Relaxed structures: P42/ncm AuBr(001) on P63/m Si3N4(10-10)

5 cells of AuBr(001) on 4 of Si3N4(10-10), with [110] along [0001]; the film is strained by +2.7% and −1.9% in the plane and −0.1% along its normal. The learned potential PET-MAD placed the film on the substrate, for up to three pairs of terminations. DFT then relaxed up to 6 Å on each side of the interface, with the rest of the substrate held and the rest of the film rigid, and the same atoms of each slab alone.

The interface (30 Au, 30 Br, 96 N and 72 Si atoms), relaxed in r2SCAN+rVV10:
228
Lattice="-5.8054 0 0 -2.9027 -15.1942 0 0 0 50.4" pbc="T T F"
N -6.529 -11.402 6.678
N -3.626 -11.402 6.678
N -6.529 -3.805 6.678
N -3.626 -3.805 6.678
N -6.533 -8.628 6.796
N -3.63 -8.628 6.796
N -3.63 -1.031 6.796
N -0.727 -1.031 6.796
Si -5.082 -7.828 6.857
Si -2.179 -7.828 6.857
Si -5.082 -0.231 6.857
Si -2.179 -0.231 6.857
N -7.983 -13.804 6.979
N -5.08 -13.804 6.979
N -5.08 -6.207 6.979
N -2.178 -6.207 6.979
Si -6.531 -12.862 7.384
Si -3.629 -12.862 7.384
Si -6.531 -5.265 7.384
Si -3.629 -5.265 7.384
Si -6.53 -10.186 7.751
Si -3.628 -10.186 7.751
Si -3.628 -2.588 7.751
Si -0.725 -2.588 7.751
N -5.079 -9.92 8.706
N -2.177 -9.92 8.706
N -5.079 -2.323 8.706
N -2.177 -2.323 8.706
N -6.531 -12.845 9.14
N -3.628 -12.845 9.14
N -6.531 -5.248 9.14
N -3.628 -5.248 9.14
Si -7.982 -12.785 10.083
Si -5.079 -12.785 10.083
Si -5.079 -5.188 10.083
Si -2.177 -5.188 10.083
Si -5.081 -9.795 10.443
Si -2.179 -9.795 10.443
Si -5.081 -2.198 10.443
Si -2.179 -2.198 10.443
N -6.533 -8.961 10.885
N -3.63 -8.961 10.885
N -3.63 -1.364 10.885
N -0.728 -1.364 10.885
N -7.983 -14.179 11.102
N -5.08 -14.179 11.102
N -5.08 -11.391 11.107
N -2.177 -11.391 11.107
N -5.08 -6.582 11.102
N -2.177 -6.582 11.102
N -5.08 -3.794 11.107
N -2.177 -3.794 11.107
Si -6.531 -14.979 11.594
Si -3.628 -14.979 11.594
Si -6.531 -7.382 11.594
Si -3.628 -7.382 11.594
Si -7.982 -11.611 12.83
Si -5.08 -11.611 12.83
Si -5.08 -4.014 12.83
Si -2.177 -4.014 12.83
N -6.531 -12.418 13.329
N -3.628 -12.418 13.329
N -6.531 -7.597 13.309
N -3.628 -7.597 13.309
N -6.531 -4.821 13.329
N -3.628 -4.821 13.329
N -3.628 0 13.309
N -0.726 0 13.309
N -5.08 -10.025 13.53
N -2.177 -10.025 13.53
N -5.08 -2.428 13.53
N -2.177 -2.428 13.53
Si -6.531 -9.189 13.979
Si -3.628 -9.189 13.979
Si -3.628 -1.592 13.979
Si -0.726 -1.592 13.979
Si -6.531 -13.817 14.352
Si -3.628 -13.817 14.352
Si -6.531 -6.22 14.352
Si -3.628 -6.22 14.352
N -7.983 -13.788 15.301
N -5.08 -13.788 15.301
N -5.08 -6.191 15.301
N -2.177 -6.191 15.301
N -6.531 -9.003 15.703
N -3.628 -9.003 15.703
N -3.628 -1.406 15.703
N -0.726 -1.406 15.703
Si -5.08 -8.974 16.651
Si -2.177 -8.974 16.651
Si -5.08 -1.377 16.651
Si -2.177 -1.377 16.651
Si -7.982 -13.602 17.024
Si -5.08 -13.602 17.024
Si -5.08 -6.005 17.024
Si -2.177 -6.005 17.024
N -6.531 -12.766 17.473
N -3.628 -12.766 17.473
N -6.531 -5.169 17.473
N -3.628 -5.169 17.473
N -5.08 -10.373 17.674
N -2.177 -10.373 17.674
N -5.08 -7.597 17.695
N -2.177 -7.597 17.695
N -5.08 -2.776 17.674
N -2.177 -2.776 17.674
N -5.08 0 17.695
N -2.177 0 17.695
Si -6.531 -11.18 18.173
Si -3.628 -11.18 18.173
Si -3.628 -3.583 18.173
Si -0.726 -3.583 18.173
Si -5.08 -7.812 19.409
Si -2.177 -7.812 19.409
Si -5.08 -0.215 19.409
Si -2.177 -0.215 19.409
N -6.531 -11.404 19.87
N -3.628 -11.41 19.885
N -6.531 -8.622 19.867
N -3.628 -8.614 19.876
N -3.629 -3.831 19.933
N -0.725 -3.8 19.888
N -3.628 -1.034 19.871
N -0.726 -1.024 19.89
N -7.979 -13.833 20.128
N -5.083 -13.833 20.128
N -5.085 -6.24 20.144
N -2.172 -6.24 20.144
Si -6.531 -12.981 20.578
Si -3.629 -12.998 20.581
Si -6.531 -5.381 20.591
Si -3.629 -5.437 20.613
Si -6.531 -10.015 20.892
Si -3.628 -10.011 20.897
Si -3.628 -2.401 20.927
Si -0.726 -2.412 20.931
N -5.082 -9.943 21.814
N -2.175 -9.943 21.814
N -5.075 -2.345 21.864
N -2.182 -2.345 21.864
N -3.628 -12.843 22.314
N -6.531 -12.721 22.281
N -6.531 -5.171 22.304
N -3.628 -5.51 22.442
Si -7.965 -12.583 23.267
Si -5.098 -12.583 23.267
Si -5.143 -5.018 23.351
Si -2.114 -5.018 23.351
Si -5.076 -9.798 23.554
Si -2.182 -9.798 23.554
Si -5.056 -2.22 23.623
Si -2.2 -2.219 23.623
N -3.629 -8.819 23.848
Si -3.629 -7.144 23.821
N -6.531 -8.901 23.935
N -3.628 -1.301 24.026
N -0.726 -1.303 23.986
Si -3.628 -14.849 24.053
N -7.961 -14.1 24.192
N -5.101 -14.1 24.192
N -5.044 -11.28 24.293
N -2.214 -11.281 24.293
N -5.119 -6.509 24.313
N -2.138 -6.508 24.312
N -5.07 -3.71 24.325
N -2.186 -3.71 24.325
Si -6.532 -7.379 24.62
Si -6.531 -14.932 24.669
Br -6.532 -14.912 26.897
Br -6.532 -8.195 26.87
Br -3.63 -5.151 27.172
Br -0.727 -2.189 27.45
Br -3.631 -11.519 27.758
Au -6.533 -6.72 28.885
Au -3.63 -6.714 29.095
Au -3.63 -3.782 29.247
Au -6.533 -3.82 29.295
Au -3.631 -9.715 29.406
Au -0.728 -0.81 29.508
Au -3.631 -13.127 29.628
Au -6.534 -9.253 29.764
Au -3.631 -0.812 29.806
Au -6.533 -13.416 29.864
Br -6.533 -5.537 31.087
Br -6.533 -11.248 31.189
Br -3.631 -8.046 31.213
Br -3.631 -2.786 31.482
Br -3.631 -14.65 31.59
Br -6.534 -14.592 33.666
Br -3.631 -11.553 33.666
Br -6.534 -8.514 33.666
Br -3.631 -5.475 33.666
Br -0.728 -2.436 33.666
Au -7.982 -14.583 35.674
Au -5.08 -14.584 35.67
Au -7.983 -11.545 35.67
Au -5.079 -11.544 35.674
Au -5.08 -8.506 35.67
Au -2.176 -8.505 35.674
Au -5.079 -5.466 35.674
Au -2.177 -5.468 35.67
Au -5.08 -2.429 35.67
Au -2.176 -2.428 35.674
Br -3.631 -14.585 37.676
Br -6.534 -11.546 37.676
Br -3.631 -8.507 37.676
Br -6.533 -5.469 37.676
Br -3.631 -2.43 37.676
Br -6.534 -14.589 39.99
Br -3.631 -11.55 39.99
Br -6.534 -8.512 39.99
Br -3.631 -5.473 39.99
Br -0.729 -2.434 39.99
Au -6.533 -13.067 41.94
Au -3.633 -13.073 41.94
Au -6.536 -10.034 41.94
Au -3.63 -10.028 41.94
Au -6.533 -6.989 41.94
Au -3.633 -6.995 41.94
Au -6.536 -3.957 41.94
Au -3.63 -3.951 41.94
Au -3.633 -0.918 41.94
Au -0.728 -0.912 41.94
Br -3.629 -14.59 43.903
Br -6.532 -11.551 43.903
Br -3.629 -8.512 43.903
Br -6.532 -5.473 43.903
Br -3.629 -2.434 43.903

The strained slab of P42/ncm AuBr(001) alone (30 Au and 30 Br atoms), relaxed in r2SCAN+rVV10:
60
Lattice="-5.8054 0 0 -2.9027 -15.1942 0 0 0 30.24" pbc="T T F"
Br -6.543 -14.415 6.895
Br -3.643 -11.376 6.898
Br -6.545 -8.336 6.897
Br -3.643 -5.298 6.896
Br -0.739 -2.259 6.894
Au -6.54 -12.899 8.858
Au -3.637 -12.891 8.861
Au -6.539 -9.852 8.861
Au -3.637 -9.859 8.858
Au -6.54 -6.818 8.858
Au -3.637 -6.812 8.861
Au -3.637 -3.78 8.857
Au -0.734 -3.772 8.86
Au -3.637 -0.736 8.86
Au -0.735 -0.743 8.857
Br -3.634 -14.416 10.81
Br -6.536 -11.377 10.809
Br -3.633 -8.337 10.809
Br -6.534 -5.296 10.809
Br -3.634 -2.26 10.81
Br -6.532 -14.41 13.109
Br -3.629 -11.371 13.109
Br -6.532 -8.332 13.109
Br -3.629 -5.294 13.109
Br -0.726 -2.255 13.109
Au -7.98 -14.401 15.116
Au -5.079 -14.402 15.112
Au -5.077 -11.363 15.116
Au -2.176 -11.364 15.112
Au -5.079 -8.325 15.112
Au -2.175 -8.324 15.116
Au -5.078 -5.285 15.116
Au -2.176 -5.286 15.112
Au -5.079 -2.247 15.112
Au -2.175 -2.246 15.116
Br -3.629 -14.404 17.118
Br -6.532 -11.365 17.118
Br -3.629 -8.326 17.118
Br -6.532 -5.287 17.118
Br -3.629 -2.248 17.118
Br -6.533 -14.408 19.432
Br -3.63 -11.369 19.432
Br -6.533 -8.33 19.432
Br -3.63 -5.291 19.432
Br -0.727 -2.252 19.432
Au -6.531 -12.886 21.382
Au -3.632 -12.892 21.383
Au -6.535 -9.853 21.383
Au -3.629 -9.847 21.382
Au -6.531 -6.808 21.382
Au -3.632 -6.814 21.383
Au -3.629 -3.769 21.382
Au -0.729 -3.775 21.383
Au -3.632 -0.736 21.383
Au -0.726 -0.73 21.382
Br -3.628 -14.408 23.346
Br -6.53 -11.369 23.346
Br -3.628 -8.33 23.346
Br -6.53 -5.292 23.346
Br -3.628 -2.253 23.346
